Crystal record: Rb2Li2Cd2SeS3 (C2)

Rb2Li2Cd2SeS3 was derived from RbLiCdS2 (I-4m2; itself a constructed crystal) by replacing 25% of the S by Se in an ordered pattern.

Method
The geometry is from r2SCAN (our DFT code, 500 eV cutoff) under symmetry constraints. Single-point runs followed with the hybrid HSE06 (our DFT code). Values from PBEsol (our DFT code) and rMS-RPBEl (VASP) follow a separate relaxation.

Computing times, on virtual CPUs of a shared Intel Xeon server
Method | k-points | One run
r2SCAN (our DFT code) | 5×5×5 | 3.1 min on 2 CPUs
PBEsol (our DFT code) | 5×5×5 | 4.4 min on 1 CPU
rMS-RPBEl (VASP) | 5×5×5 | not given
HSE06 (our DFT code) | 3×3×3 | 3.5 min on 1 CPU
One run is the wall time to compute the 10-atom cell from scratch, at fixed geometry with those k-points, plus any analysis of its bands, orbitals and charges, which differs between methods.

The formation energy's elemental references include the S8 molecule. rMS-RPBEl is a regularised meta-GGA “made simple”, meant for molecules on metals. rMS-RPBEl typically makes a semiconductor's gap 0.8 eV too narrow.

Structure
data_Rb2Li2Cd2SeS3
_symmetry_space_group_name_H-M 'C2'
_symmetry_Int_Tables_number 5
_cell_length_a 5.987
_cell_length_b 14.007
_cell_length_c 5.988
_cell_angle_alpha 90
_cell_angle_beta 90.23
_cell_angle_gamma 90
loop_
_atom_site_label
_atom_site_fract_x
_atom_site_fract_y
_atom_site_fract_z
Li1 0.2541 0.2475 0.2536
Se1 0 0.3602 0
S1 0 0.8502 0.5
S2 0 0.146 0.5
S3 0 0.6468 0
Rb1 0 0.0026 0
Rb2 0 0.5019 0.5
Cd1 0.2513 0.2487 0.7483

Stability
At 0 K, r2SCAN finds no imaginary vibration at the zone centre.

Properties
Property | r2SCAN | HSE06 | PBEsol | rMS-RPBEl
Band gap (eV) | 2.40 | 2.86 | 1.83 | 2.31
Formation energy (eV/atom) | −1.245 | n/a | −1.065 | −1.026
Volume per atom (Å³) | 25.11 | n/a | 24.17 | 26.99
Mean static permittivity | 10.3 | n/a | 11.3 | n/a
Bulk modulus (GPa) | n/a | n/a | 26 | n/a
Harmonic-mean electron mass (m_e) | 0.255 | n/a | 0.220 | n/a
Harmonic-mean hole mass (m_e) | 0.83 | n/a | 0.63 | n/a

In r2SCAN the gap is direct in this ordered cell; the valence edge is mainly S p and Se p.